Relaxed structures from a DFT study of an adatom of B on free-standing monolayer 2H-WS2

They can include metastable forms and reference structures, such as a clean host or a free molecule. Learned potentials proposed many of the starting structures, and made any amorphous part.

A slab (BS72W36, charge +2, net moment 1 μB), relaxed in r2SCAN+rVV10:
109
Lattice="19.0199 0 0 -9.5099 16.4717 0 0 0 19" pbc="T T F"
S 3.176 1.833 7.682
S 6.343 1.83 7.68
S 9.51 1.829 7.677
S 12.678 1.83 7.68
S 15.845 1.833 7.682
S 0.001 1.852 7.665
S -1.589 4.56 7.696
S 1.59 4.56 7.696
S 4.757 4.577 7.68
S 7.926 4.575 7.673
S 11.095 4.575 7.673
S 14.264 4.577 7.68
S -3.169 7.318 7.684
S 0 7.309 7.69
S 3.17 7.318 7.684
S 6.34 7.321 7.676
S 9.51 7.319 7.673
S 12.681 7.321 7.677
S -4.757 10.067 7.684
S -1.586 10.065 7.686
S 1.587 10.065 7.686
S 4.757 10.067 7.684
S 7.924 10.063 7.68
S 11.097 10.063 7.681
S -6.354 12.814 7.696
S -3.18 12.816 7.69
S 0.001 12.812 7.686
S 3.181 12.817 7.69
S 6.355 12.814 7.696
S 9.51 12.804 7.682
S -7.906 15.545 7.665
S 7.906 15.545 7.665
S -4.765 15.567 7.696
S -1.587 15.557 7.684
S 1.588 15.557 7.684
S 4.766 15.567 7.696
W 0 0 9.141
W 9.51 0.002 9.245
W 7.928 2.748 9.241
W 11.092 2.748 9.241
W 4.765 2.75 9.249
W 14.256 2.75 9.249
W 6.345 5.491 9.241
W 9.51 5.49 9.238
W 12.676 5.491 9.241
W -1.586 8.232 9.249
W 1.587 8.232 9.249
W 4.758 8.234 9.245
W 7.927 8.231 9.241
W 11.094 8.231 9.241
W 14.263 8.234 9.245
W -3.173 10.981 9.249
W 0 10.981 9.248
W 3.174 10.981 9.249
W 9.51 10.97 9.249
W -1.587 13.729 9.249
W 1.588 13.729 9.249
W 3.161 0.028 9.259
W 6.342 0.005 9.25
W 12.678 0.005 9.251
W 15.859 0.028 9.259
W 1.605 2.723 9.259
W 17.415 2.723 9.259
W 0 5.476 9.256
W 3.176 5.489 9.25
W 15.844 5.489 9.25
W 6.345 10.976 9.25
W 12.676 10.976 9.251
W -4.767 13.733 9.256
W 4.768 13.733 9.256
W 7.954 13.72 9.259
W 11.067 13.719 9.259
S 3.2 1.847 10.826
S 6.352 1.836 10.811
S 9.51 1.833 10.807
S 12.669 1.836 10.811
S 15.821 1.847 10.826
S -1.593 4.571 10.814
S 1.594 4.572 10.814
S 4.767 4.582 10.811
S 7.929 4.577 10.805
S 11.091 4.577 10.805
S 14.254 4.582 10.811
S -3.173 7.321 10.812
S 0 7.315 10.813
S 3.174 7.321 10.811
S 6.344 7.318 10.807
S 9.51 7.316 10.805
S 12.677 7.318 10.807
S -4.756 10.062 10.812
S -1.585 10.065 10.811
S 1.586 10.065 10.811
S 4.756 10.062 10.812
S 7.925 10.052 10.811
S 11.096 10.052 10.811
S -6.347 12.805 10.815
S -3.174 12.813 10.813
S 0.001 12.812 10.811
S 3.175 12.813 10.813
S 6.348 12.805 10.814
S 9.51 12.777 10.826
S -4.753 15.565 10.814
S -1.582 15.559 10.812
S 1.583 15.559 10.812
S 4.754 15.565 10.814
S 0 1.833 10.902
S -7.922 15.555 10.902
S 7.923 15.555 10.902
B 0 -0.001 11.335

A slab (BS72W36, charge +2, net moment 1 μB), relaxed in r2SCAN+rVV10:
109
Lattice="19.0199 0 0 -9.5099 16.4717 0 0 0 19" pbc="T T F"
S 3.161 1.837 7.841
S 6.339 1.833 7.835
S 9.513 1.834 7.836
S 12.692 1.838 7.843
S -1.584 4.574 7.847
S 1.587 4.562 7.842
S 4.755 4.575 7.837
S 7.926 4.576 7.833
S 11.096 4.575 7.838
S 14.264 4.562 7.844
S -3.171 7.312 7.843
S 0.001 7.313 7.842
S 3.172 7.317 7.835
S 6.342 7.32 7.832
S 9.509 7.319 7.833
S 12.678 7.316 7.836
S -4.757 10.063 7.835
S -1.585 10.063 7.835
S 1.588 10.064 7.834
S 4.759 10.066 7.834
S 7.926 10.066 7.835
S 11.091 10.065 7.835
S -6.346 12.813 7.841
S -3.171 12.812 7.834
S 0.003 12.812 7.834
S 3.178 12.814 7.84
S 6.353 12.817 7.84
S 9.499 12.816 7.84
S -7.926 15.556 7.845
S -4.761 15.561 7.841
S -1.584 15.559 7.834
S 1.592 15.562 7.841
S 4.758 15.558 7.845
S -0.017 1.819 7.883
S 15.871 1.82 7.883
S 7.928 15.578 7.88
W 3.163 0.004 9.411
W 6.341 0.004 9.399
W 9.51 0.004 9.399
W 12.689 0.004 9.412
W 1.585 2.744 9.404
W 4.756 2.747 9.403
W 7.926 2.748 9.398
W 11.096 2.747 9.405
W 14.267 2.744 9.406
W -1.582 2.784 9.444
W 0.001 5.482 9.413
W 3.172 5.489 9.403
W 6.342 5.491 9.398
W 9.509 5.491 9.399
W 12.679 5.489 9.405
W 15.851 5.481 9.414
W -1.585 8.234 9.402
W 1.589 8.234 9.4
W 4.758 8.234 9.398
W 7.925 8.234 9.398
W 11.092 8.234 9.399
W 14.261 8.233 9.401
W -3.171 10.98 9.398
W 0.001 10.98 9.397
W 3.174 10.979 9.398
W 6.343 10.98 9.402
W 9.509 10.98 9.402
W 12.676 10.978 9.399
W -4.755 13.726 9.4
W -1.585 13.727 9.397
W 1.587 13.727 9.4
W 4.763 13.73 9.41
W 7.927 13.729 9.402
W 11.088 13.73 9.411
W -9.476 16.452 9.443
W 6.31 16.451 9.441
B 17.437 0.915 10.983
S 3.175 1.835 10.971
S 6.343 1.832 10.964
S 9.507 1.832 10.964
S 12.677 1.835 10.972
S -1.584 4.61 10.996
S 1.593 4.575 10.972
S 4.761 4.578 10.965
S 7.925 4.577 10.963
S 11.09 4.578 10.966
S 14.258 4.575 10.973
S -3.174 7.324 10.966
S 0.004 7.324 10.965
S 3.174 7.322 10.964
S 6.342 7.32 10.962
S 9.508 7.32 10.963
S 12.676 7.322 10.965
S -4.756 10.066 10.962
S -1.585 10.067 10.962
S 1.587 10.066 10.961
S 4.757 10.063 10.963
S 7.925 10.06 10.964
S 11.094 10.062 10.964
S -6.338 12.806 10.964
S -3.168 12.811 10.962
S 0 12.811 10.961
S 3.17 12.806 10.963
S 6.345 12.805 10.969
S 9.507 12.805 10.97
S -7.894 15.538 10.994
S 4.727 15.539 10.993
S -4.749 15.557 10.964
S -1.585 15.557 10.961
S 1.581 15.558 10.964
S 0.018 1.839 11.168
S 15.838 1.838 11.167
S 7.926 15.539 11.166

A slab (BS72W36, net moment 1 μB), relaxed in r2SCAN+rVV10:
109
Lattice="19.0199 0 0 -9.5099 16.4717 0 0 0 19" pbc="T T F"
S 7.753 15.456 7.701
S 0.02 1.938 7.812
S -7.821 15.519 7.814
S 3.179 1.835 7.943
S 6.341 1.83 7.938
S 9.505 1.83 7.931
S 12.668 1.834 7.911
S 15.846 1.863 7.881
S -1.582 4.579 7.924
S 1.596 4.574 7.938
S 4.756 4.576 7.938
S 7.924 4.574 7.934
S 11.094 4.578 7.926
S 14.265 4.586 7.919
S -3.166 7.322 7.932
S 0.002 7.316 7.938
S 3.168 7.316 7.937
S 6.338 7.316 7.931
S 9.512 7.317 7.926
S 12.684 7.323 7.927
S -4.751 10.068 7.932
S -1.585 10.065 7.936
S 1.58 10.061 7.933
S 4.746 10.053 7.923
S 7.924 10.053 7.912
S 11.105 10.06 7.919
S -6.335 12.811 7.925
S -3.172 12.814 7.938
S -0.006 12.809 7.933
S 3.158 12.803 7.916
S 6.322 12.774 7.884
S 9.537 12.79 7.881
S -4.751 15.566 7.938
S -1.589 15.556 7.937
S 1.57 15.554 7.922
S 4.715 15.558 7.884
W 9.428 16.425 9.01
W 15.847 0.022 9.395
W 7.943 13.712 9.395
W 3.166 0.004 9.497
W 6.341 0.002 9.503
W 9.509 0 9.495
W 12.673 0.002 9.472
W -1.568 2.73 9.469
W 1.587 2.739 9.496
W 4.763 2.749 9.502
W 7.927 2.746 9.498
W 11.095 2.747 9.486
W 14.263 2.747 9.467
W -3.167 5.487 9.489
W 0.003 5.481 9.496
W 3.173 5.49 9.503
W 6.342 5.491 9.498
W 9.512 5.491 9.492
W 12.681 5.491 9.487
W -4.753 8.236 9.494
W -1.584 8.234 9.498
W 1.585 8.233 9.5
W 4.755 8.234 9.495
W 7.927 8.234 9.486
W 11.097 8.235 9.488
W -6.341 10.984 9.489
W -3.17 10.982 9.498
W 0 10.98 9.498
W 3.17 10.98 9.488
W 6.339 10.973 9.472
W 9.511 10.977 9.467
W -7.929 13.747 9.47
W -4.761 13.732 9.496
W -1.586 13.726 9.5
W 1.585 13.726 9.488
W 4.758 13.728 9.455
S 8.015 15.608 10.917
S 12.688 1.828 11.038
S 15.852 1.818 11.008
S -1.586 4.554 11.046
S 14.267 4.565 11.044
S 4.76 10.073 11.05
S 7.927 10.073 11.039
S 11.088 10.071 11.044
S -6.358 12.82 11.047
S 3.187 12.82 11.039
S 6.367 12.833 10.999
S 9.501 12.818 11.008
S 1.594 15.557 11.049
S 4.788 15.568 10.999
B 0.179 0.101 11.091
S 3.178 1.834 11.058
S 6.345 1.832 11.066
S 9.517 1.831 11.057
S 1.588 4.572 11.06
S 4.76 4.578 11.066
S 7.93 4.578 11.059
S 11.099 4.575 11.052
S -3.17 7.315 11.056
S 0 7.313 11.061
S 3.172 7.322 11.063
S 6.345 7.325 11.057
S 9.512 7.323 11.052
S 12.68 7.32 11.053
S -4.76 10.068 11.056
S -1.585 10.065 11.061
S 1.589 10.068 11.058
S -3.176 12.814 11.061
S 0.005 12.812 11.058
S -4.756 15.56 11.06
S -1.582 15.556 11.063
S 0.016 1.929 11.297
S -7.83 15.519 11.299

A slab (BS72W36, net moment 1 μB), relaxed in r2SCAN+rVV10:
109
Lattice="19.0199 0 0 -9.5099 16.4717 0 0 0 19" pbc="T T F"
S -0.002 1.914 7.701
S -7.852 15.512 7.701
S 3.191 1.841 7.778
S 6.354 1.831 7.802
S 9.517 1.827 7.815
S 12.682 1.823 7.821
S 15.839 1.805 7.822
S -1.597 4.569 7.807
S 1.596 4.577 7.797
S 4.763 4.586 7.802
S 7.931 4.578 7.811
S 11.098 4.573 7.816
S 14.264 4.57 7.817
S -3.172 7.319 7.817
S -0.001 7.315 7.815
S 3.171 7.324 7.815
S 6.341 7.328 7.815
S 9.51 7.323 7.816
S 12.68 7.32 7.818
S -4.757 10.064 7.818
S -1.586 10.064 7.819
S 1.585 10.066 7.822
S 4.756 10.072 7.825
S 7.92 10.07 7.821
S 11.09 10.067 7.817
S -6.351 12.803 7.807
S -3.175 12.812 7.815
S 0.001 12.81 7.822
S 3.177 12.815 7.831
S 6.35 12.822 7.84
S 9.484 12.813 7.822
S 7.884 15.532 7.766
S -4.747 15.564 7.797
S -1.581 15.555 7.815
S 1.591 15.553 7.825
S 4.77 15.559 7.84
W 0.037 0.02 9.095
W 3.162 0.026 9.331
W 1.604 2.724 9.332
W 6.34 0.003 9.37
W 9.51 -0.001 9.381
W 12.682 -0.001 9.391
W 7.93 2.746 9.372
W 11.097 2.744 9.381
W 14.262 2.741 9.382
W 17.426 2.718 9.351
W 4.768 2.752 9.358
W 0 5.473 9.368
W 3.173 5.487 9.37
W 6.344 5.493 9.372
W 9.512 5.491 9.377
W 12.681 5.489 9.379
W 15.848 5.485 9.378
W -4.756 8.235 9.381
W -1.586 8.231 9.379
W 1.584 8.231 9.379
W 4.755 8.236 9.381
W 7.925 8.237 9.381
W 11.094 8.236 9.38
W -3.174 10.982 9.379
W -0.003 10.979 9.383
W 3.169 10.98 9.389
W 6.34 10.982 9.391
W 9.505 10.979 9.382
W 12.675 10.981 9.378
W -4.769 13.734 9.368
W -1.59 13.727 9.379
W 1.585 13.725 9.389
W 4.76 13.729 9.4
W 11.068 13.731 9.35
W 7.925 13.755 9.41
W 6.366 16.456 9.41
S 3.185 1.838 10.913
S 6.341 1.834 10.93
S 9.509 1.831 10.941
S 12.679 1.832 10.949
S 15.847 1.835 10.947
S 1.585 4.545 10.917
S -1.581 4.55 10.923
S 4.759 4.574 10.93
S 7.926 4.575 10.937
S 11.095 4.575 10.942
S 14.265 4.573 10.943
S -3.169 7.315 10.942
S -0.001 7.303 10.936
S 3.168 7.312 10.939
S 6.341 7.318 10.941
S 9.511 7.32 10.942
S 12.679 7.319 10.943
S -4.759 10.068 10.942
S -1.59 10.063 10.942
S 1.581 10.059 10.946
S 4.753 10.062 10.95
S 7.927 10.063 10.949
S 11.094 10.066 10.943
S -6.359 12.827 10.923
S -3.185 12.818 10.936
S -0.008 12.81 10.946
S 9.513 12.805 10.947
S -4.781 15.57 10.917
S -1.593 15.558 10.939
S 1.581 15.556 10.949
S -0.01 1.784 11.004
S 3.167 12.809 10.955
S 6.342 12.807 10.96
S -7.969 15.57 11.003
S 4.752 15.559 10.96
B 9.364 16.387 11.21
S 7.785 15.475 11.299

A slab (BS72W36, net moment 1 μB), relaxed in r2SCAN+rVV10:
109
Lattice="19.0199 0 0 -9.5099 16.4717 0 0 0 19" pbc="T T F"
S 3.202 1.843 7.587
S 6.368 1.835 7.631
S -0.022 1.941 7.626
S 1.593 4.633 7.628
S 4.769 4.603 7.644
S -7.867 15.477 7.593
S -4.723 15.536 7.627
S 9.53 1.833 7.671
S 12.699 1.828 7.719
S -1.607 4.56 7.729
S 7.941 4.591 7.667
S 11.107 4.58 7.698
S 14.272 4.561 7.728
S -3.175 7.31 7.715
S -0.009 7.32 7.693
S 3.176 7.344 7.675
S 6.351 7.342 7.687
S 9.515 7.335 7.704
S 12.68 7.321 7.714
S -4.762 10.056 7.705
S -1.587 10.056 7.694
S 1.588 10.068 7.694
S 4.762 10.08 7.712
S 7.929 10.084 7.732
S 11.08 10.076 7.725
S -6.352 12.788 7.693
S -3.165 12.793 7.671
S 0.009 12.802 7.684
S 3.185 12.815 7.723
S -1.565 15.546 7.654
S 1.601 15.55 7.694
S 15.853 1.77 7.801
S 6.354 12.831 7.788
S 9.449 12.829 7.774
S 7.906 15.54 7.839
S 4.79 15.558 7.784
W 0.131 0.106 9.099
W 1.621 2.792 9.129
W 3.196 0.007 9.159
W 6.352 0.002 9.197
W 9.507 0 9.233
W 7.93 2.748 9.217
W 4.77 2.751 9.179
W 0.009 5.484 9.248
W 3.176 5.501 9.217
W 6.346 5.495 9.227
W 1.585 8.234 9.249
W -4.746 13.727 9.223
W -1.585 13.724 9.231
W -1.577 2.738 9.312
W 11.092 2.746 9.257
W 14.255 2.745 9.308
W 9.512 5.493 9.252
W 12.679 5.49 9.276
W 15.847 5.49 9.29
W -4.755 8.234 9.276
W -1.585 8.234 9.265
W 4.755 8.234 9.255
W 7.926 8.237 9.272
W 11.094 8.238 9.277
W -6.337 10.978 9.272
W -3.169 10.978 9.254
W -0.003 10.977 9.253
W 3.162 10.975 9.273
W 6.332 10.967 9.302
W 9.507 10.985 9.309
W -7.923 13.722 9.26
W 1.576 13.721 9.262
W 4.734 13.715 9.328
W 3.149 16.47 9.286
W 7.89 13.722 9.412
W 6.324 16.44 9.428
S 3.17 1.84 10.718
S -7.887 15.595 10.732
B 18.003 0.117 10.826
S 6.332 1.831 10.76
S 9.49 1.829 10.798
S 12.646 1.834 10.847
S 1.601 4.542 10.776
S -1.566 4.59 10.843
S 4.758 4.561 10.767
S 7.917 4.567 10.794
S 11.082 4.574 10.824
S -3.165 7.329 10.84
S 0.009 7.311 10.815
S 3.168 7.305 10.806
S 6.334 7.303 10.814
S 9.507 7.311 10.83
S 12.679 7.321 10.839
S 4.733 10.038 10.839
S -4.746 10.071 10.831
S -1.585 10.069 10.821
S 1.572 10.054 10.822
S 11.108 10.062 10.849
S -6.319 12.827 10.812
S -3.171 12.823 10.799
S -0.02 12.81 10.812
S -4.753 15.579 10.754
S -1.599 15.562 10.783
S 1.544 15.553 10.823
S 15.808 1.863 10.911
S 14.256 4.588 10.855
S 7.924 10.046 10.86
S 6.276 12.738 10.904
S 3.126 12.79 10.853
S 9.546 12.812 10.883
S 4.644 15.545 10.896
S -0.108 1.712 10.992
S 7.521 15.275 11.413

A slab (BS72W36, net moment 1 μB), relaxed in r2SCAN+rVV10:
109
Lattice="19.0199 0 0 -9.5099 16.4717 0 0 0 19" pbc="T T F"
S 0.061 2.009 7.672
S 7.799 15.412 7.67
S 12.663 1.827 7.829
S 15.832 1.84 7.781
S -1.591 4.607 7.822
S 14.259 4.59 7.829
S 1.566 15.549 7.85
S 4.723 15.545 7.82
S 3.199 1.816 7.877
S 6.338 1.831 7.874
S 9.5 1.829 7.857
S 1.613 4.599 7.855
S 4.76 4.581 7.874
S 7.921 4.577 7.869
S 11.087 4.58 7.851
S -3.173 7.34 7.85
S 0.003 7.33 7.861
S 3.174 7.327 7.876
S 6.337 7.322 7.878
S 9.506 7.323 7.869
S 12.676 7.33 7.857
S -4.765 10.08 7.868
S -1.591 10.075 7.866
S 1.582 10.067 7.871
S 4.751 10.058 7.876
S 7.922 10.058 7.874
S 11.093 10.066 7.874
S -6.365 12.831 7.89
S -3.189 12.822 7.878
S -0.011 12.811 7.866
S 3.163 12.803 7.86
S 6.333 12.774 7.854
S 9.537 12.792 7.876
S -7.959 15.576 7.908
S -4.785 15.567 7.89
S -1.603 15.557 7.868
W 18.749 0.155 9.026
W -1.561 2.743 9.336
W 6.354 16.452 9.334
W 6.332 0.002 9.439
W 9.504 -0.001 9.421
W 12.67 -0.001 9.397
W 7.927 2.746 9.43
W 11.095 2.744 9.408
W 14.261 2.747 9.373
W 1.615 2.753 9.399
W 4.764 2.755 9.44
W -3.175 5.498 9.398
W -0.002 5.488 9.409
W 3.175 5.498 9.438
W 6.342 5.492 9.439
W 9.51 5.49 9.426
W 12.68 5.49 9.408
W -4.758 8.24 9.421
W -1.588 8.239 9.422
W 1.582 8.238 9.434
W 4.753 8.236 9.443
W 7.924 8.232 9.439
W 11.095 8.232 9.43
W -3.177 10.985 9.433
W -0.006 10.984 9.431
W 3.166 10.981 9.433
W 6.336 10.972 9.437
W 9.505 10.968 9.439
W 12.674 10.987 9.439
W -4.771 13.735 9.449
W -1.592 13.729 9.433
W 1.58 13.726 9.421
W 4.756 13.728 9.408
W 7.933 13.695 9.397
W 3.165 0.014 9.473
W 11.08 13.724 9.472
S 15.86 1.823 10.899
S -1.591 4.543 10.942
S 4.78 15.577 10.941
S 0.027 1.802 11.026
S 3.178 1.848 10.999
S 6.348 1.835 11
S 9.52 1.83 10.983
S 12.695 1.831 10.954
S 1.576 4.572 10.98
S 4.759 4.583 11.005
S 7.933 4.574 10.995
S 11.104 4.57 10.976
S 14.271 4.561 10.955
S -3.172 7.314 10.977
S -0.009 7.31 10.984
S 3.163 7.324 11.003
S 6.341 7.32 11.004
S 9.514 7.314 10.995
S 12.685 7.311 10.983
S -4.757 10.062 10.993
S -1.59 10.064 10.991
S 1.578 10.069 10.996
S 4.748 10.069 11.003
S 7.92 10.059 11.005
S 11.094 10.056 11
S -6.342 12.799 11.016
S -3.174 12.813 10.999
S -0.001 12.815 10.991
S 3.175 12.824 10.983
S 6.339 12.82 10.979
S 9.498 12.795 10.998
S 7.964 15.548 11.02
S -4.745 15.563 11.016
S -1.583 15.56 10.993
S 1.59 15.561 10.977
B -9.324 16.367 11.026
S -7.772 15.468 11.33

A slab (BS72W36, charge +1), relaxed in r2SCAN+rVV10:
109
Lattice="19.0199 0 0 -9.5099 16.4717 0 0 0 19" pbc="T T F"
S 0 1.846 7.679
S 3.174 1.832 7.703
S 6.342 1.83 7.7
S 9.51 1.828 7.699
S 12.678 1.83 7.701
S 15.846 1.832 7.703
S -1.589 4.556 7.713
S 1.589 4.556 7.713
S 4.756 4.577 7.7
S 7.925 4.575 7.696
S 11.095 4.575 7.696
S 14.264 4.577 7.701
S -3.169 7.317 7.706
S 0 7.307 7.711
S 3.169 7.317 7.706
S 6.339 7.321 7.699
S 9.51 7.32 7.696
S 12.682 7.321 7.699
S -4.757 10.068 7.705
S -1.586 10.065 7.707
S 1.587 10.065 7.708
S 4.758 10.068 7.706
S 7.924 10.064 7.7
S 11.096 10.064 7.7
S -6.358 12.817 7.713
S -3.181 12.817 7.711
S 0 12.813 7.707
S 3.181 12.817 7.711
S 6.358 12.817 7.713
S 9.51 12.807 7.703
S -7.911 15.548 7.679
S 7.911 15.548 7.679
S -4.769 15.569 7.713
S -1.588 15.557 7.705
S 1.589 15.557 7.706
S 4.769 15.569 7.713
W 0 0 9.167
W 3.155 0.029 9.272
W 6.338 0.005 9.27
W 9.51 0.001 9.266
W 12.682 0.005 9.27
W 15.865 0.029 9.272
W 1.603 2.717 9.272
W 7.927 2.747 9.262
W 11.093 2.747 9.262
W 17.418 2.717 9.272
W 4.765 2.75 9.267
W 14.256 2.75 9.267
W 0 5.472 9.275
W 3.174 5.486 9.27
W 6.343 5.491 9.262
W 9.51 5.49 9.259
W 12.677 5.491 9.262
W 15.846 5.486 9.27
W -1.586 8.231 9.269
W 1.586 8.231 9.27
W 4.757 8.235 9.266
W 7.926 8.233 9.262
W 11.094 8.233 9.262
W 14.263 8.235 9.266
W -3.174 10.982 9.269
W 0 10.981 9.269
W 3.174 10.982 9.269
W 6.346 10.98 9.27
W 9.51 10.97 9.267
W 12.674 10.98 9.27
W -4.771 13.735 9.274
W -1.588 13.729 9.269
W 1.589 13.729 9.269
W 4.771 13.735 9.274
W 7.958 13.725 9.272
W 11.063 13.725 9.272
S 3.197 1.845 10.846
S 6.348 1.835 10.83
S 9.51 1.833 10.827
S 12.672 1.836 10.831
S 15.824 1.845 10.846
S -1.59 4.562 10.831
S 1.59 4.562 10.831
S 4.764 4.579 10.831
S 7.928 4.577 10.825
S 11.092 4.577 10.825
S 14.256 4.579 10.831
S -3.172 7.318 10.831
S 0 7.312 10.831
S 3.172 7.318 10.831
S 6.343 7.319 10.827
S 9.51 7.317 10.825
S 12.678 7.319 10.827
S -4.758 10.065 10.831
S -1.586 10.065 10.831
S 1.586 10.065 10.831
S 4.758 10.065 10.831
S 7.926 10.056 10.831
S 11.094 10.056 10.83
S -6.353 12.813 10.831
S -3.178 12.815 10.831
S 0 12.813 10.831
S 3.178 12.815 10.831
S 6.354 12.813 10.831
S 9.51 12.781 10.846
S -4.764 15.567 10.831
S -1.586 15.559 10.831
S 1.586 15.559 10.831
S 4.764 15.567 10.831
S 0 1.837 10.97
S -7.918 15.552 10.97
S 7.919 15.553 10.97
B 0 -0.001 11.321

A slab (BS72W36, charge +1), relaxed in r2SCAN+rVV10:
109
Lattice="19.0199 0 0 -9.5099 16.4717 0 0 0 19" pbc="T T F"
S -0.031 1.974 7.646
S -7.816 15.457 7.646
S 3.2 1.847 7.732
S 6.361 1.832 7.778
S 9.521 1.829 7.801
S 12.682 1.826 7.818
S 15.822 1.797 7.819
S -1.609 4.587 7.795
S 1.597 4.593 7.773
S 4.768 4.592 7.778
S 7.935 4.581 7.795
S 11.099 4.575 7.809
S 14.26 4.573 7.813
S -3.176 7.323 7.811
S -0.003 7.322 7.801
S 3.173 7.332 7.796
S 6.345 7.33 7.801
S 9.512 7.323 7.809
S 12.679 7.319 7.814
S -4.755 10.059 7.811
S -1.586 10.065 7.809
S 1.587 10.07 7.81
S 4.759 10.076 7.815
S 7.923 10.069 7.817
S 11.091 10.061 7.812
S -6.341 12.783 7.795
S -3.17 12.807 7.801
S 0.005 12.81 7.81
S 3.181 12.817 7.825
S 6.355 12.827 7.846
S 9.468 12.803 7.819
S 7.907 15.546 7.816
S -4.733 15.557 7.772
S -1.573 15.553 7.796
S 1.596 15.554 7.815
S 4.777 15.561 7.846
W 0.147 0.084 9.015
W 3.165 0.023 9.295
W 6.345 0.004 9.347
W 1.603 2.728 9.295
W 17.406 2.735 9.334
W 4.767 2.751 9.328
W 3.176 5.492 9.347
W 11.073 13.705 9.334
W 9.511 0.001 9.367
W 12.68 0.001 9.388
W 7.93 2.748 9.355
W 11.094 2.746 9.374
W 14.259 2.747 9.382
W 0 5.479 9.351
W 6.346 5.493 9.355
W 9.512 5.491 9.368
W 12.678 5.49 9.377
W 15.843 5.492 9.373
W -1.586 8.233 9.371
W 1.585 8.232 9.365
W 4.757 8.235 9.367
W 7.926 8.234 9.374
W 11.094 8.233 9.377
W 14.263 8.234 9.378
W -3.173 10.981 9.371
W -0.001 10.98 9.373
W 3.17 10.98 9.38
W 6.341 10.98 9.388
W 9.509 10.974 9.382
W 12.679 10.973 9.373
W -4.764 13.731 9.351
W -1.587 13.727 9.365
W 1.585 13.725 9.38
W 4.758 13.727 9.402
W 7.922 13.741 9.432
W 6.352 16.46 9.432
S -0.024 1.763 10.896
S 3.179 1.835 10.869
S 6.337 1.834 10.906
S 9.503 1.831 10.929
S 12.673 1.836 10.946
S 15.845 1.842 10.945
S 1.591 4.541 10.89
S -1.58 4.561 10.913
S 4.757 4.57 10.906
S 7.922 4.573 10.924
S 11.09 4.575 10.937
S 14.263 4.58 10.942
S -3.168 7.32 10.939
S 0.003 7.304 10.924
S 3.17 7.31 10.923
S 6.338 7.313 10.929
S 9.508 7.316 10.937
S 12.678 7.319 10.941
S -4.754 10.067 10.939
S -1.587 10.064 10.934
S 1.581 10.058 10.935
S 4.751 10.056 10.94
S 7.927 10.056 10.946
S 11.098 10.061 10.942
S -6.35 12.822 10.913
S -3.182 12.821 10.924
S -0.008 12.811 10.935
S 9.519 12.799 10.945
S -7.994 15.568 10.896
S -4.781 15.578 10.89
S -1.594 15.561 10.923
S 1.575 15.557 10.94
S 3.161 12.805 10.95
S 6.329 12.788 10.966
S 4.73 15.558 10.966
B 9.242 16.316 11.014
S 7.709 15.431 11.354

A slab (BS72W36, charge +1, net moment 2 μB), relaxed in r2SCAN+rVV10:
109
Lattice="19.0199 0 0 -9.5099 16.4717 0 0 0 19" pbc="T T F"
S 0.001 1.88 7.73
S -7.879 15.521 7.698
S 7.881 15.522 7.698
S 3.161 1.846 7.774
S 6.337 1.832 7.77
S 9.511 1.83 7.767
S 12.684 1.832 7.769
S 15.86 1.846 7.774
S -1.582 4.563 7.796
S 1.583 4.563 7.796
S 4.75 4.578 7.774
S 7.924 4.574 7.768
S 11.097 4.574 7.768
S 14.271 4.578 7.774
S -3.165 7.317 7.78
S 0.001 7.311 7.787
S 3.167 7.317 7.78
S 6.337 7.317 7.77
S 9.511 7.315 7.766
S 12.685 7.317 7.77
S -4.753 10.063 7.773
S -1.584 10.064 7.777
S 1.586 10.064 7.777
S 4.755 10.063 7.773
S 7.922 10.055 7.765
S 11.1 10.054 7.765
S -6.346 12.802 7.764
S -3.175 12.813 7.773
S 0.001 12.811 7.773
S 3.177 12.813 7.773
S 6.348 12.802 7.764
S 9.511 12.788 7.751
S -4.758 15.566 7.768
S -1.586 15.557 7.77
S 1.587 15.557 7.77
S 4.76 15.566 7.768
W 9.511 16.467 9.109
W 3.157 0.019 9.322
W 6.339 0.003 9.332
W 9.511 0.001 9.332
W 12.682 0.003 9.332
W 15.864 0.019 9.322
W 7.926 2.745 9.331
W 11.095 2.745 9.331
W 4.756 2.751 9.337
W 14.265 2.751 9.337
W -3.171 5.49 9.346
W 3.173 5.49 9.346
W 6.341 5.489 9.334
W 9.511 5.487 9.33
W 12.68 5.489 9.335
W -4.755 8.234 9.338
W -1.584 8.235 9.344
W 1.586 8.235 9.344
W 4.756 8.234 9.338
W 7.926 8.229 9.331
W 11.096 8.229 9.331
W -3.173 10.982 9.336
W 0.001 10.983 9.338
W 3.174 10.983 9.336
W 6.344 10.977 9.333
W 9.511 10.965 9.326
W 12.677 10.977 9.333
W -4.768 13.732 9.33
W -1.587 13.729 9.334
W 1.589 13.729 9.334
W 4.769 13.732 9.33
W 7.95 13.713 9.312
W 11.072 13.713 9.312
W -1.571 2.729 9.363
W 1.573 2.729 9.363
W 0.001 5.483 9.356
S 3.186 1.834 10.903
S 6.344 1.831 10.896
S 9.51 1.83 10.895
S 12.677 1.831 10.896
S 15.835 1.834 10.903
S -1.592 4.578 10.915
S 1.594 4.578 10.915
S 4.762 4.577 10.904
S 7.927 4.573 10.896
S 11.094 4.573 10.896
S 14.259 4.577 10.904
S -3.172 7.324 10.906
S 0.001 7.323 10.911
S 3.174 7.324 10.906
S 6.343 7.318 10.898
S 9.511 7.315 10.895
S 12.679 7.318 10.898
S -4.757 10.067 10.899
S -1.586 10.071 10.902
S 1.588 10.071 10.902
S 4.759 10.068 10.899
S 7.926 10.056 10.894
S 11.095 10.056 10.894
S -6.354 12.816 10.888
S -3.179 12.818 10.894
S 0.001 12.816 10.897
S 3.181 12.818 10.894
S 6.356 12.816 10.888
S 9.511 12.785 10.887
S -7.948 15.578 10.943
S -4.765 15.564 10.887
S -1.586 15.558 10.895
S 1.587 15.558 10.895
S 4.766 15.564 10.887
S 7.95 15.578 10.941
S 0.001 1.943 11.169
B 0.001 0.114 11.302
